Relaxed structures: P4/mbm KAlF4(001) on I23 Bi12SiO20(100)

4 cells of KAlF4(001) on 1 of Bi12SiO20(100), with [010] along [001]; the film is strained by +1.1% and +1.1% in the plane and −0.2% along its normal. The learned potential PET-MAD placed the film on the substrate, for up to three pairs of terminations. DFT then relaxed up to 6 Å on each side of the interface, with the rest of the substrate held and the rest of the film rigid, and the same atoms of each slab alone.

The interface (24 Al, 48 Bi, 96 F, 24 K, 80 O and 4 Si atoms), relaxed in r2SCAN+rVV10:
276
Lattice="10.0701 0 0 0 10.0701 0 0 0 51.84" pbc="T T F"
O 1.05 0.925 6.738
O 9.021 9.145 6.743
Bi 1.942 2.804 7.441
Bi 8.13 7.266 7.446
O 3.871 2.192 7.514
O 6.205 7.884 7.517
Si 0.003 10.068 7.558
Bi 8.55 3.182 7.831
Bi 1.527 6.895 7.833
O 6.724 2.287 8.006
O 3.35 7.792 8.006
O 9.204 1.03 8.528
O 0.873 9.037 8.533
O 2.469 4.995 8.649
O 7.609 5.076 8.651
Bi 5.146 3.193 9.095
Bi 4.928 6.878 9.093
Bi 3.289 0.095 9.158
Bi 6.779 9.98 9.156
O 1.922 2.064 9.447
O 8.147 8.005 9.452
O 9.557 3.497 9.763
O 0.516 6.58 9.766
O 4.959 1.317 10.033
O 5.113 8.755 10.032
Bi 0.151 1.693 10.7
O 6.861 3.217 10.683
Bi 8.045 4.952 10.723
Bi 2.028 5.126 10.72
O 3.216 6.858 10.677
Bi 9.917 8.382 10.699
O 7.594 0.161 11.116
O 2.476 9.911 11.117
O 4.025 4.117 11.555
O 6.045 5.954 11.558
Bi 6.794 1.828 12.349
Bi 3.276 8.242 12.349
O 1.341 2.559 12.362
O 8.729 7.511 12.362
Si 5.035 5.035 12.495
Bi 3.276 1.828 12.641
O 8.729 2.559 12.628
O 1.341 7.511 12.628
Bi 6.794 8.242 12.641
O 5.988 4.082 13.447
O 4.082 5.988 13.447
O 2.476 0.133 13.835
O 7.594 9.937 13.835
Bi 9.924 1.759 14.322
Bi 1.828 4.889 14.253
Bi 8.242 5.181 14.253
Bi 0.146 8.312 14.322
O 3.048 3.048 14.482
O 7.022 7.022 14.482
O 5.168 1.341 14.971
O 4.902 8.729 14.971
O 0.133 3.695 15.054
O 9.937 6.376 15.054
O 8.083 1.987 15.543
O 1.987 8.083 15.543
Bi 4.889 3.276 15.702
Bi 5.181 6.794 15.702
Bi 6.863 0.146 15.771
Bi 3.207 9.924 15.771
O 7.511 4.902 16.189
O 2.559 5.168 16.189
O 0.953 0.953 16.577
O 9.117 9.117 16.577
O 3.695 2.476 17.397
Bi 8.312 3.207 17.384
Bi 1.759 6.863 17.384
O 6.376 7.594 17.397
Si 0 0 17.53
O 6.376 2.476 17.663
Bi 1.759 3.207 17.676
Bi 8.311 6.863 17.676
O 3.695 7.594 17.663
O 9.117 0.953 18.483
O 0.953 9.117 18.483
O 2.559 4.902 18.87
O 7.511 5.168 18.87
Bi 3.207 0.146 19.288
Bi 6.863 9.924 19.288
Bi 5.181 3.276 19.358
Bi 4.889 6.794 19.358
O 1.987 1.987 19.517
O 8.083 8.083 19.517
O 9.937 3.695 20.006
O 0.133 6.376 20.006
O 4.902 1.341 20.089
O 5.168 8.729 20.089
O 7.022 3.048 20.578
O 3.048 7.022 20.578
Bi 0.146 1.759 20.737
Bi 9.924 8.311 20.737
Bi 8.242 4.889 20.806
Bi 1.828 5.181 20.806
O 7.628 0.158 21.184
O 2.444 9.915 21.189
O 3.988 4.208 21.695
O 6.079 5.864 21.71
Bi 6.797 1.752 22.398
O 1.3 2.572 22.424
O 8.764 7.502 22.427
Bi 3.268 8.319 22.401
Si 5.029 5.033 22.639
Bi 3.228 1.888 22.702
O 8.717 2.557 22.711
O 1.343 7.523 22.698
Bi 6.835 8.187 22.705
O 5.777 3.954 23.648
O 4.27 6.101 23.652
O 2.494 0.138 23.815
O 7.573 9.946 23.803
Bi 9.726 1.873 24.47
Bi 0.324 8.202 24.451
O 3.054 2.951 24.576
Bi 1.881 4.852 24.608
Bi 8.142 5.236 24.608
O 6.996 7.129 24.581
O 5.146 1.268 25.086
O 4.908 8.799 25.092
O 0.168 3.696 25.299
O 9.904 6.366 25.267
O 7.858 2.046 25.482
O 2.2 8.031 25.456
Bi 6.815 0.169 25.732
Bi 4.99 3.381 25.679
Bi 5.022 6.679 25.689
Bi 3.246 9.907 25.739
O 6.751 5.032 26.143
O 3.251 5.043 26.169
K 2.241 2.795 27.934
K 7.673 2.901 28.027
K 2.174 7.315 28.014
K 7.594 7.498 28.013
F 2.12 0.048 28.532
F 7.422 0.137 28.544
F 4.941 2.587 28.474
F 4.908 7.437 28.491
F 10.02 2.673 28.852
F 1.893 5.037 28.895
F 7.578 5.22 28.871
F 9.896 7.311 28.871
F 3.832 9.084 30.077
F 3.325 1.567 30.154
F 3.805 4.056 30.225
F 6.372 8.596 30.203
Al 2.341 0.035 30.305
Al 7.366 0.059 30.33
F 5.85 1.06 30.32
Al 4.848 2.569 30.284
F 3.324 6.584 30.328
Al 4.845 7.599 30.295
F 8.867 9.097 30.318
F 8.361 1.579 30.417
F 6.367 3.576 30.367
F 1.36 8.573 30.424
F 5.853 6.104 30.497
F 0.834 1.022 30.553
Al 9.907 2.545 30.585
Al 2.316 5.067 30.569
Al 7.376 5.098 30.578
Al 9.894 7.605 30.587
F 8.89 4.067 30.689
F 1.36 3.525 30.845
F 8.359 6.631 30.82
F 0.838 6.107 30.933
F 2.569 0.029 32.065
F 4.76 2.554 32.055
F 4.799 7.769 32.058
F 7.312 10.054 32.098
F 9.789 2.415 32.331
F 7.221 4.991 32.316
F 2.653 5.095 32.284
F 9.893 7.891 32.315
K 4.883 0.077 33.514
K 9.918 0.077 33.514
K 2.365 2.594 33.516
K 7.4 2.594 33.516
K 4.883 5.112 33.514
K 9.918 5.112 33.514
K 2.365 7.629 33.516
K 7.4 7.629 33.516
F 2.365 0.076 34.806
F 7.399 0.076 34.806
F 4.884 2.594 34.806
F 9.919 2.594 34.806
F 2.365 5.111 34.806
F 7.399 5.111 34.806
F 4.884 7.629 34.806
F 9.919 7.629 34.806
Al 2.366 0.077 36.57
Al 7.401 0.077 36.57
F 0.822 1.05 36.571
F 5.857 1.05 36.571
F 3.338 1.621 36.568
F 8.373 1.621 36.568
Al 4.883 2.594 36.57
Al 9.918 2.594 36.57
F 1.392 3.567 36.572
F 6.427 3.567 36.572
F 3.909 4.138 36.569
F 8.944 4.138 36.569
Al 2.366 5.112 36.57
Al 7.401 5.112 36.57
F 0.822 6.085 36.571
F 5.857 6.085 36.571
F 3.338 6.656 36.568
F 8.373 6.656 36.568
Al 4.883 7.629 36.57
Al 9.918 7.629 36.57
F 1.392 8.602 36.572
F 6.427 8.602 36.572
F 3.909 9.173 36.569
F 8.944 9.173 36.569
F 2.367 0.077 38.335
F 7.402 0.077 38.335
F 4.882 2.594 38.334
F 9.917 2.594 38.334
F 2.367 5.112 38.335
F 7.402 5.112 38.335
F 4.882 7.629 38.334
F 9.917 7.629 38.334
K 4.883 0.077 39.625
K 9.918 0.077 39.625
K 2.365 2.594 39.626
K 7.4 2.594 39.626
K 4.883 5.112 39.625
K 9.918 5.112 39.625
K 2.365 7.629 39.626
K 7.4 7.629 39.626
F 2.352 0.072 40.928
F 7.387 0.072 40.928
F 4.877 2.597 40.928
F 9.912 2.597 40.928
F 2.352 5.107 40.928
F 7.387 5.107 40.928
F 4.877 7.632 40.928
F 9.912 7.632 40.928
Al 2.355 0.08 42.693
Al 7.39 0.08 42.693
F 0.819 1.063 42.689
F 5.854 1.063 42.689
F 3.352 1.6 42.675
F 8.387 1.6 42.675
Al 4.872 2.598 42.693
Al 9.907 2.598 42.693
F 1.359 3.595 42.691
F 6.394 3.595 42.691
F 3.893 4.136 42.69
F 8.928 4.136 42.69
Al 2.355 5.115 42.693
Al 7.39 5.115 42.693
F 0.819 6.098 42.689
F 5.854 6.098 42.689
F 3.352 6.635 42.675
F 8.387 6.635 42.675
Al 4.872 7.633 42.693
Al 9.907 7.633 42.693
F 1.359 8.63 42.691
F 6.394 8.63 42.691
F 3.893 9.172 42.69
F 8.928 9.172 42.69
F 2.358 0.086 44.461
F 7.393 0.086 44.461
F 4.867 2.591 44.461
F 9.902 2.591 44.461
F 2.358 5.121 44.461
F 7.393 5.121 44.461
F 4.867 7.626 44.461
F 9.902 7.626 44.461
K 4.876 0.074 45.09
K 9.911 0.074 45.09
K 4.876 5.109 45.09
K 9.911 5.109 45.09

The strained slab of P4/mbm KAlF4(001) alone (24 Al, 96 F and 24 K atoms), relaxed in r2SCAN+rVV10:
144
Lattice="10.0701 0 0 0 10.0701 0 0 0 30.24" pbc="T T F"
K 2.371 2.635 6.629
K 7.407 2.634 6.626
K 2.371 7.67 6.626
K 7.408 7.67 6.629
F 2.248 0.123 7.237
F 7.279 0.125 7.237
F 4.896 2.505 7.236
F 9.93 2.514 7.238
F 2.239 5.159 7.237
F 7.287 5.158 7.236
F 4.896 7.55 7.235
F 9.932 7.541 7.238
F 3.838 4.101 8.891
F 8.873 4.102 8.903
F 3.839 9.137 8.9
F 8.873 9.136 8.895
Al 2.325 0.074 8.999
Al 7.36 0.074 8.998
F 3.306 1.609 9.005
F 8.34 1.61 9.004
Al 4.846 2.588 8.997
Al 9.881 2.588 8.999
F 1.346 3.569 9.008
F 6.382 3.569 9
Al 2.325 5.109 8.998
Al 7.36 5.109 8.998
F 3.306 6.645 9.001
F 8.341 6.644 9.008
Al 4.846 7.623 8.996
Al 9.881 7.622 8.999
F 1.346 8.604 9.003
F 6.382 8.604 9.006
F 0.803 1.066 9.131
F 5.839 1.066 9.136
F 0.803 6.101 9.138
F 5.838 6.101 9.126
F 2.404 0.026 10.762
F 7.443 0.025 10.761
F 4.798 2.672 10.76
F 9.834 2.664 10.762
F 2.412 5.061 10.76
F 7.435 5.061 10.761
F 4.798 7.698 10.759
F 9.833 7.706 10.762
K 4.872 0.088 12.061
K 9.907 0.088 12.061
K 2.354 2.605 12.062
K 7.39 2.605 12.062
K 4.872 5.123 12.061
K 9.907 5.123 12.061
K 2.354 7.64 12.062
K 7.39 7.64 12.062
F 2.354 0.088 13.352
F 7.389 0.088 13.352
F 4.874 2.606 13.353
F 9.909 2.606 13.353
F 2.354 5.123 13.352
F 7.389 5.123 13.352
F 4.874 7.64 13.353
F 9.909 7.64 13.353
Al 2.355 0.088 15.117
Al 7.39 0.088 15.117
F 0.811 1.061 15.117
F 5.846 1.061 15.117
F 3.328 1.633 15.115
F 8.363 1.633 15.115
Al 4.872 2.606 15.117
Al 9.908 2.606 15.117
F 1.381 3.579 15.118
F 6.416 3.579 15.118
F 3.899 4.15 15.115
F 8.934 4.15 15.115
Al 2.355 5.123 15.117
Al 7.39 5.123 15.117
F 0.811 6.096 15.117
F 5.846 6.096 15.117
F 3.328 6.668 15.115
F 8.363 6.668 15.115
Al 4.872 7.641 15.117
Al 9.908 7.641 15.117
F 1.381 8.614 15.118
F 6.416 8.614 15.118
F 3.899 9.185 15.115
F 8.934 9.185 15.115
F 2.356 0.089 16.881
F 7.391 0.089 16.881
F 4.871 2.606 16.881
F 9.906 2.606 16.881
F 2.356 5.124 16.881
F 7.391 5.124 16.881
F 4.871 7.641 16.881
F 9.906 7.641 16.881
K 4.872 0.088 18.171
K 9.907 0.088 18.171
K 2.354 2.605 18.172
K 7.39 2.605 18.172
K 4.872 5.123 18.171
K 9.907 5.123 18.171
K 2.354 7.64 18.172
K 7.39 7.64 18.172
F 2.342 0.084 19.474
F 7.377 0.084 19.474
F 4.866 2.609 19.474
F 9.901 2.609 19.474
F 2.342 5.119 19.474
F 7.377 5.119 19.474
F 4.866 7.644 19.474
F 9.901 7.644 19.474
Al 2.345 0.092 21.24
Al 7.38 0.092 21.24
F 0.809 1.075 21.235
F 5.844 1.075 21.235
F 3.342 1.612 21.221
F 8.377 1.612 21.221
Al 4.862 2.609 21.24
Al 9.897 2.609 21.24
F 1.348 3.607 21.238
F 6.383 3.607 21.238
F 3.882 4.148 21.237
F 8.917 4.148 21.237
Al 2.345 5.127 21.24
Al 7.38 5.127 21.24
F 0.809 6.11 21.235
F 5.844 6.11 21.235
F 3.342 6.647 21.221
F 8.377 6.647 21.221
Al 4.862 7.644 21.24
Al 9.897 7.644 21.24
F 1.348 8.642 21.238
F 6.383 8.642 21.238
F 3.882 9.183 21.237
F 8.917 9.183 21.237
F 2.348 0.097 23.007
F 7.383 0.097 23.007
F 4.856 2.603 23.007
F 9.891 2.603 23.007
F 2.348 5.132 23.007
F 7.383 5.132 23.007
F 4.856 7.638 23.007
F 9.891 7.638 23.007
K 4.866 0.086 23.637
K 9.901 0.086 23.637
K 4.866 5.121 23.637
K 9.901 5.121 23.637

The interface (24 Al, 48 Bi, 96 F, 24 K, 80 O and 4 Si atoms), relaxed in r2SCAN+rVV10:
276
Lattice="10.0701 0 0 0 10.0701 0 0 0 51.84" pbc="T T F"
O 3.43 5.036 6.738
O 6.629 5.035 6.731
Bi 3.247 0.26 7.235
Bi 5.091 3.385 7.179
Bi 4.966 6.693 7.179
Bi 6.817 9.823 7.23
O 7.863 7.978 7.541
O 2.206 2.104 7.556
O 9.871 3.733 7.679
O 0.202 6.356 7.663
O 4.95 1.27 7.902
O 5.116 8.808 7.893
Bi 8.121 4.931 8.241
Bi 1.935 5.154 8.246
O 6.984 3.032 8.376
O 3.082 7.051 8.373
Bi 0.284 1.905 8.488
Bi 9.781 8.179 8.481
O 7.598 0.174 9.101
O 2.467 9.903 9.104
O 4.301 3.952 9.21
O 5.77 6.122 9.206
Bi 6.812 1.932 10.207
Si 5.035 5.039 10.222
O 8.752 7.517 10.246
Bi 3.257 8.147 10.207
O 1.314 2.554 10.255
Bi 3.248 1.754 10.511
O 8.755 2.581 10.506
O 1.312 7.495 10.502
Bi 6.82 8.319 10.512
O 6.081 4.226 11.175
O 3.986 5.856 11.167
O 2.44 0.165 11.736
O 7.633 9.905 11.737
Bi 1.828 4.889 12.112
Bi 8.242 5.181 12.112
Bi 9.924 1.759 12.181
Bi 0.146 8.312 12.181
O 3.048 3.048 12.341
O 7.022 7.022 12.341
O 5.168 1.341 12.829
O 4.902 8.729 12.829
O 0.133 3.695 12.913
O 9.937 6.376 12.913
O 8.083 1.987 13.402
O 1.987 8.083 13.402
Bi 6.863 0.146 13.63
Bi 4.889 3.276 13.561
Bi 5.181 6.794 13.561
Bi 3.207 9.924 13.63
O 7.511 4.902 14.048
O 2.559 5.168 14.048
O 0.953 0.953 14.436
O 9.117 9.117 14.436
Bi 8.312 3.207 15.243
Bi 1.759 6.863 15.243
O 3.695 2.476 15.255
O 6.376 7.594 15.255
Si 0 0 15.389
O 6.376 2.476 15.522
Bi 1.759 3.207 15.534
Bi 8.311 6.863 15.534
O 3.695 7.594 15.522
O 9.117 0.953 16.341
O 0.953 9.117 16.341
O 2.559 4.902 16.729
O 7.511 5.168 16.729
Bi 3.207 0.146 17.147
Bi 6.863 9.924 17.147
Bi 5.181 3.276 17.216
Bi 4.889 6.794 17.216
O 1.987 1.987 17.376
O 8.083 8.083 17.376
O 4.902 1.341 17.948
O 9.937 3.695 17.865
O 0.133 6.376 17.865
O 5.168 8.729 17.948
O 7.022 3.048 18.436
O 3.048 7.022 18.436
Bi 0.146 1.759 18.596
Bi 9.924 8.311 18.596
Bi 8.242 4.889 18.665
Bi 1.828 5.181 18.665
O 7.594 0.133 19.083
O 2.476 9.937 19.083
O 4.082 4.082 19.471
O 5.988 5.988 19.471
Bi 6.794 1.828 20.278
O 1.341 2.559 20.291
O 8.729 7.511 20.291
Bi 3.276 8.242 20.278
Si 5.035 5.035 20.424
Bi 3.276 1.828 20.569
O 8.729 2.559 20.557
O 1.341 7.511 20.557
Bi 6.794 8.242 20.57
O 6.048 4.128 21.369
O 4.021 5.941 21.371
O 2.49 0.145 21.799
O 7.582 9.921 21.8
Bi 9.897 1.706 22.232
Bi 2.022 4.941 22.211
Bi 8.047 5.125 22.209
Bi 0.171 8.36 22.231
O 3.183 3.186 22.27
O 6.886 6.88 22.267
O 5.109 1.32 22.886
O 4.959 8.745 22.884
O 0.498 3.498 23.183
O 9.571 6.568 23.18
O 8.119 2.085 23.483
O 1.951 7.98 23.482
Bi 6.787 0.104 23.756
Bi 4.922 3.199 23.809
Bi 5.147 6.866 23.806
Bi 3.283 9.96 23.757
O 0.918 0.999 24.349
O 2.482 5.044 24.275
O 7.585 5.02 24.272
O 9.151 9.063 24.346
O 3.393 2.325 24.997
O 6.677 7.742 24.991
Bi 1.55 3.174 25.106
Bi 8.518 6.889 25.102
Si 10.068 10.065 25.309
O 6.165 2.19 25.416
O 3.903 7.871 25.416
Bi 8.079 2.84 25.511
Bi 1.988 7.224 25.509
O 9.063 0.972 26.115
O 1 9.088 26.12
K 4.949 2.387 27.876
K 5.103 7.61 27.883
K 10.068 2.364 28.264
K 10.055 7.635 28.259
F 2.477 2.41 28.648
F 7.532 2.466 28.611
F 5.012 4.996 28.557
F 10.042 4.997 28.596
F 2.519 7.51 28.605
F 7.579 7.547 28.643
F 5.003 10.034 28.667
F 10.039 10.034 28.783
F 4.051 3.447 30.333
F 6.543 4.017 30.346
Al 5.018 4.992 30.328
F 5.987 6.536 30.329
F 5.992 1.503 30.412
Al 2.528 2.475 30.419
Al 7.505 2.492 30.399
F 9.051 3.474 30.399
F 1.487 3.972 30.369
Al 10.054 4.992 30.383
F 3.492 5.967 30.361
F 8.548 6.008 30.401
F 0.987 6.51 30.39
Al 2.533 7.493 30.395
Al 7.511 7.507 30.415
F 4.046 8.48 30.415
F 6.545 9.037 30.433
Al 5.019 10.027 30.417
F 3.492 0.944 30.475
F 8.539 0.991 30.507
F 0.989 1.483 30.542
F 9.048 8.498 30.54
F 1.495 8.992 30.477
Al 10.052 10.027 30.515
F 5.024 4.991 32.104
F 10.066 4.989 32.149
F 7.491 2.544 32.167
F 2.559 2.559 32.18
F 7.463 7.447 32.178
F 2.532 7.454 32.164
F 5.034 10.019 32.183
F 10.062 10.02 32.263
K 5.02 2.476 33.476
K 10.055 2.476 33.476
K 2.503 4.994 33.475
K 7.538 4.994 33.475
K 5.02 7.511 33.476
K 10.055 7.511 33.476
K 2.503 10.029 33.475
K 7.538 10.029 33.475
F 2.504 2.477 34.767
F 7.539 2.477 34.767
F 5.02 4.994 34.766
F 10.055 4.994 34.766
F 2.504 7.511 34.767
F 7.539 7.511 34.767
F 5.02 10.029 34.766
F 10.055 10.029 34.766
F 3.477 0.932 36.532
F 8.512 0.932 36.532
F 0.958 1.504 36.529
F 5.993 1.504 36.529
Al 2.503 2.477 36.531
Al 7.538 2.477 36.531
F 4.047 3.45 36.532
F 9.082 3.45 36.532
F 1.53 4.021 36.529
F 6.564 4.021 36.529
Al 5.021 4.994 36.531
Al 10.056 4.994 36.531
F 3.477 5.967 36.532
F 8.512 5.967 36.532
F 0.958 6.539 36.529
F 5.993 6.539 36.529
Al 2.503 7.512 36.531
Al 7.538 7.512 36.531
F 4.047 8.485 36.532
F 9.082 8.485 36.532
F 1.53 9.056 36.529
F 6.564 9.056 36.529
Al 5.021 10.029 36.531
Al 10.056 10.029 36.531
F 2.502 2.477 38.295
F 7.537 2.477 38.295
F 5.022 4.995 38.296
F 10.057 4.995 38.296
F 2.502 7.512 38.295
F 7.537 7.512 38.295
F 5.022 10.03 38.296
F 10.057 10.03 38.296
K 5.02 2.476 39.587
K 10.055 2.476 39.587
K 2.503 4.994 39.586
K 7.538 4.994 39.586
K 5.02 7.511 39.587
K 10.055 7.511 39.587
K 2.503 10.029 39.586
K 7.538 10.029 39.586
F 2.497 2.48 40.889
F 7.532 2.48 40.889
F 5.008 4.99 40.889
F 10.042 4.99 40.889
F 2.497 7.515 40.889
F 7.532 7.515 40.889
F 5.008 10.025 40.889
F 10.042 10.025 40.889
F 3.474 0.946 42.65
F 8.509 0.946 42.65
F 0.972 1.483 42.636
F 6.007 1.483 42.636
F 3.474 5.981 42.65
F 8.509 5.981 42.65
F 0.972 6.518 42.636
F 6.007 6.518 42.636
Al 2.492 2.48 42.654
Al 7.527 2.48 42.654
F 4.014 3.478 42.652
F 9.049 3.478 42.652
F 1.513 4.019 42.651
F 6.548 4.019 42.651
Al 5.01 4.998 42.654
Al 10.045 4.998 42.654
Al 2.492 7.515 42.654
Al 7.527 7.515 42.654
F 4.014 8.513 42.652
F 9.049 8.513 42.652
F 1.513 9.054 42.651
F 6.548 9.054 42.651
Al 5.01 10.033 42.654
Al 10.045 10.033 42.654
F 2.487 2.474 44.422
F 7.522 2.474 44.422
F 5.014 5.003 44.421
F 10.049 5.003 44.421
F 2.487 7.509 44.422
F 7.522 7.509 44.422
F 5.014 10.038 44.421
F 10.049 10.038 44.421
K 2.496 4.992 45.051
K 7.531 4.992 45.051
K 2.496 10.027 45.051
K 7.531 10.027 45.051
